Crystal record: La3CoGa3Sn2 (P-62m)

The starting structure is a guess, made by putting other elements into a known structure and scaling its cell.

How was it computed?
The geometry is from r2SCAN (VASP, 450 eV cutoff) under symmetry constraints. Single-point runs followed with GAM (VASP). Values from PBEsol (VASP) and the machine-learned potential PET-OMat-S follow a separate relaxation.

Computing times, on virtual CPUs of a shared Intel Xeon server
Method | k-points | One run
r2SCAN (VASP) | 5×5×7 | not given
PBEsol (VASP) | 5×5×7 | not given
GAM (VASP) | 5×5×7 | not given
PET-OMat-S | n/a | under 1 s on 1 CPU
PBEsol+DMFT (w2dynamics) | 8×6×6 | 5.9 min on 8 CPUs
One run is the wall time to compute the 9-atom cell from scratch, at fixed geometry with those k-points, plus any analysis of its bands, orbitals and charges, which differs between methods. DMFT's k-points and times are for primitive cells, which can have fewer atoms, and one run covers its bands and all the iterations of its loop.

The properties listed below are for a state with no moment on Co. GAM is a nonseparable gradient functional of the Minnesota family, made for molecules, including those with transition metals. The density of states is a broadened average over interpolated bands, and can be 20% or more from the value at the Fermi level itself.

What does the calculation predict?
Property | r2SCAN | PBEsol | PET-OMat-S | GAM
Formation energy (eV/atom) | −0.622 | −0.614 | −0.603 | n/a
Volume per atom (Å³) | 24.34 | 23.37 | 24.63 | n/a
Bulk modulus (GPa) | n/a | 68 | 61 | n/a
Density of states at E_F (states/eV per atom) | 0.45 | 0.52 | n/a | 0.70
Shear modulus (GPa) | n/a | 37 | 31 | n/a
Debye temperature from elasticity (K) | n/a | 260 | 243 | n/a
Highest phonon at Γ (cm⁻¹) | n/a | 169 | 167 | n/a

It has no band gap in r2SCAN, and the states at the Fermi level are mainly Co d and La d. PBEsol in the program GPAW has no result, as it didn't converge within the allowed steps. Dynamical mean-field theory (PBEsol+DMFT in w2dynamics; U = 7.3 eV and J = 0.88 eV on Co d; no 4f states) describes the paramagnet at 600 K. Such results depend on U and J. The paramagnet is a Fermi liquid. It has a mass enhancement of 1.3 and no large unscreened d moment.

What is known of its stability?
At 0 K, PBEsol finds no imaginary vibration at the zone centre.

Where are the atoms?
The crystal is hexagonal (P-62m). Its primitive cell in POSCAR format:
La3CoGa3Sn2
1.0
7.5074 0 0
-3.7537 6.5016 0
0 0 4.4871
Co Ga Sn La
1 3 2 3
Direct
0 0 0
0 0.2106 0.5
0.2106 0 0.5
0.7894 0.7894 0.5
0.6667 0.3333 0.5
0.3333 0.6667 0.5
0 0.6272 0
0.6272 0 0
0.3728 0.3728 0